Relaxed structures: amorphous Sn78Al11Zn11 oxide

A learned potential made each cell by melting and quenching, and DFT then relaxed it at 0 K.

A cell of the glass, with its volume free (Al4O66Sn28Zn4), relaxed in r2SCAN+rVV10:
102
Lattice="10.7847 0 0 0 10.7847 0 0 0 10.7847" pbc="T T T"
Sn 5.767 4.871 0.092
O 10.249 6.453 0.115
Sn 8.855 3.84 0.296
Sn 8.582 7.687 0.286
O 1.656 8.089 0.326
O 7.415 9.398 0.344
Sn 0.77 10.036 0.284
Sn 1.888 4.014 0.389
O 6.801 3.3 0.609
O 3.874 3.986 0.614
O 4.873 8.687 0.625
O 5.696 0.812 0.712
Zn 4.117 10.486 0.785
O 5.064 6.069 1.45
O 9.867 8.492 1.695
Sn 7.08 0.051 1.825
Sn 0.575 7.109 1.803
O 1.687 5.418 1.972
O 7.458 7.193 1.997
O 0.672 0.047 2.069
O 1.584 2.884 2.142
O 9.645 3.427 2.085
O 8.981 0.202 2.223
Sn 5.481 7.791 2.324
Zn 4.095 4.609 2.452
O 3.458 10.695 2.556
O 4.577 2.773 3.096
O 10.093 5.969 3.059
O 1.175 8.511 3.146
O 6.096 9.683 3.129
Sn 2.846 1.684 3.212
O 3.723 8.023 3.229
O 7.339 1.768 3.322
Sn 9.356 1.91 3.306
Sn 10.205 9.618 3.374
Sn 0.808 4.427 3.596
Al 2.677 9.444 3.662
Sn 8.203 6.496 3.757
O 6.772 4.921 4.025
O 4.079 5.556 4.039
O 8.528 8.604 4.081
Sn 6.143 2.958 4.392
O 6.222 7.32 4.373
O 10.225 0.554 4.525
O 2.193 0.228 4.568
O 2.251 3.134 4.581
O 10.168 3.367 4.612
Al 3.094 6.908 4.593
O 1.449 6.099 4.708
Sn 6.734 9.191 5.013
Al 5.418 5.825 5.231
O 2.549 8.54 5.285
O 4.966 1.597 5.46
O 10.736 8.954 5.53
O 9.087 6.13 5.619
O 7.381 0.14 5.907
O 7.589 3.157 5.945
O 5.061 4.062 5.958
Sn 0.896 0.003 6.068
O 4.06 6.744 6.164
Sn 0.359 7.055 6.178
O 5.103 9.633 6.217
Sn 3.351 2.827 6.277
Sn 9.333 4.044 6.358
O 6.5 5.973 6.689
O 7.781 8.545 6.708
O 0.228 5.017 6.865
O 1.59 1.798 6.981
Sn 3.545 8.561 7.043
Al 8.513 10.096 7.049
O 10.081 0.043 7.234
Sn 5.722 0.655 7.169
O 2.728 4.347 7.366
Sn 6.436 4.086 7.523
O 2.262 10.105 7.514
Sn 8.093 6.777 7.563
O 1.794 7.404 7.675
O 4.035 1.686 7.841
O 10.067 2.791 7.815
O 10.017 7.228 7.918
O 8.318 4.785 8.06
O 6.572 2.234 8.241
Zn 3.627 5.879 8.226
Sn 0.996 3.904 8.356
O 7.934 10.745 8.564
O 4.423 7.774 8.683
Sn 2.412 0.931 8.784
Sn 9.514 1.156 8.873
O 5.228 10.488 8.879
O 5.269 4.904 8.961
O 7.41 7.592 9.307
Sn 0.68 7.303 9.43
O 2.189 2.784 9.577
O 1.827 5.519 9.585
O 0.472 0.735 9.672
Sn 5.876 8.849 9.695
O 10.256 8.967 9.888
Zn 6.565 1.762 10.101
O 10.75 3.853 10.301
O 8.607 1.927 10.431
O 2.655 10.6 10.407
O 7.818 5.55 10.776

A cell of the glass, with its volume free (Al4O66Sn28Zn4), relaxed in r2SCAN+rVV10:
102
Lattice="10.725 0 0 0 10.725 0 0 0 10.725" pbc="T T T"
Sn 1.71 4.467 0
Sn 2.149 0.719 0.064
O 3.611 3.791 0.18
O 3.549 9.91 0.304
Zn 6.869 1.686 0.433
Sn 2.875 8.011 0.52
O 9.264 3.827 0.724
O 7.335 8.805 0.819
Sn 9.11 10.088 0.799
O 1.622 6.44 0.865
Sn 5.472 9.699 1.003
O 0.334 10.667 1.024
O 9.814 8.08 1.077
Sn 5.109 4.624 1.231
O 4.722 7.675 1.211
O 5.482 0.917 1.649
Sn 8.13 7.009 1.671
O 1.301 4.057 1.953
O 1.948 8.748 2.143
O 2.61 0.999 2.176
O 6.588 5.65 2.168
Sn 0.524 7.332 2.421
Sn 10.052 3.635 2.489
O 8.212 10.707 2.503
O 3.813 5.555 2.566
O 9.686 5.96 2.813
O 5.361 3.33 2.88
Sn 1.017 10.695 2.904
O 5.389 9.284 3.01
O 10.338 1.655 3.085
O 8.115 3.229 3.182
Sn 5.105 7.183 3.226
Sn 4.587 1.421 3.384
O 7.448 7.732 3.382
O 10.533 8.972 3.435
Sn 2.253 4.508 3.669
Sn 7.131 9.636 3.944
Sn 8.549 1.426 4.048
Sn 6.653 4.335 4.144
O 1.35 6.431 4.097
O 6.53 0.907 4.333
O 0.175 4.105 4.268
O 3.152 2.729 4.38
O 3.629 7.943 4.436
O 3.95 0.038 4.7
O 5.786 6.066 4.765
O 0.822 0.052 4.914
Al 9.922 5.654 4.88
O 8.154 5.219 5.141
O 8.682 10.327 5.079
O 3.256 5.15 5.312
Sn 10.254 9.165 5.386
Al 2.739 6.826 5.491
O 9.348 7.371 5.466
O 6.382 8.62 5.578
Zn 2.364 0.633 5.778
O 8.791 2.478 5.756
O 5.895 3.292 5.801
Sn 4.448 9.145 5.932
Sn 7.405 6.823 6.247
Zn 10.6 3.077 6.444
Sn 3.679 3.458 6.366
O 10.31 5.021 6.483
O 1.49 7.11 6.717
O 4.035 7.261 6.802
O 2.703 9.669 6.794
O 3.506 1.571 6.919
O 1.747 3.713 6.983
Sn 7.276 2.395 7.099
O 10.58 9.299 7.3
O 8.074 0.628 7.567
O 6.159 5.874 7.591
O 5.212 10.063 7.627
Sn 0.898 5.451 7.827
O 7.584 8.236 7.919
O 8.645 6.05 7.965
O 10.405 1.996 8.121
Sn 1.669 8.654 8.144
Al 4.403 0.793 8.185
O 4.374 4.128 8.154
Zn 10.214 0.157 8.334
O 5.733 1.97 8.351
Sn 4.292 6.201 8.478
Sn 7.068 10.016 8.508
O 8.081 3.45 8.666
O 2.47 5.511 9.111
O 0.412 7.284 9.055
Sn 9.198 7.602 9.099
Sn 7.224 5.176 9.198
O 3.289 7.927 9.275
O 1.337 10.302 9.291
Al 4.649 3.003 9.539
O 0.085 4.59 9.486
O 9.059 9.594 9.535
O 3.663 1.484 9.638
Sn 9.827 2.779 9.845
O 5.463 5.83 10.132
O 6.163 10.687 10.1
O 8.253 6.371 10.484
O 1.077 2.436 10.578
O 6.11 3.4 10.609
O 8.694 1.228 10.696
